Relaxed crystal structures

Cu2GaAlS4 (P-4m2), relaxed in r2SCAN:
{"group": "P-4m2", "cell": {"a": 3.714, "c": 10.694}, "sites": [["Al", "1a", 0, 0, 0], ["Ga", "1d", 0, 0, 0.5], ["Cu", "2f", 0.5, 0.5, 0.249], ["S", "2g", 0, 0.5, 0.1229], ["S", "2g", 0, 0.5, 0.6273]]}

Cu2GaAlS4 (P-4m2), relaxed in r2SCANh:
{"group": "P-4m2", "cell": {"a": 3.71, "c": 10.722}, "sites": [["Al", "1a", 0, 0, 0], ["Ga", "1d", 0, 0, 0.5], ["Cu", "2f", 0.5, 0.5, 0.2491], ["S", "2g", 0, 0.5, 0.1221], ["S", "2g", 0, 0.5, 0.6261]]}

Cu2ZnTiS4 (I-4), relaxed in r2SCANh:
{"group": "I-4", "cell": {"a": 5.328, "c": 10.648}, "sites": [["Cu", "2a", 0, 0, 0], ["Cu", "2c", 0, 0.5, 0.25], ["Zn", "2b", 0, 0, 0.5], ["Ti", "2d", 0, 0.5, 0.75], ["S", "8g", 0.2544, 0.2503, 0.3736]]}

Cu2ZnTiS4 (P-42m), relaxed in r2SCAN:
{"group": "P-42m", "cell": {"a": 5.459, "c": 5.099}, "sites": [["Ti", "1a", 0, 0, 0], ["Zn", "1b", 0.5, 0.5, 0.5], ["Cu", "2e", 0.5, 0, 0], ["S", "4n", 0.2462, 0.2462, 0.2472]]}

Cu2ZnGeS4 (P-42m), relaxed in r2SCAN:
{"group": "P-42m", "cell": {"a": 5.606, "c": 4.932}, "sites": [["Ge", "1a", 0, 0, 0], ["Zn", "1b", 0.5, 0.5, 0.5], ["Cu", "2e", 0.5, 0, 0], ["S", "4n", 0.2464, 0.2464, 0.2482]]}
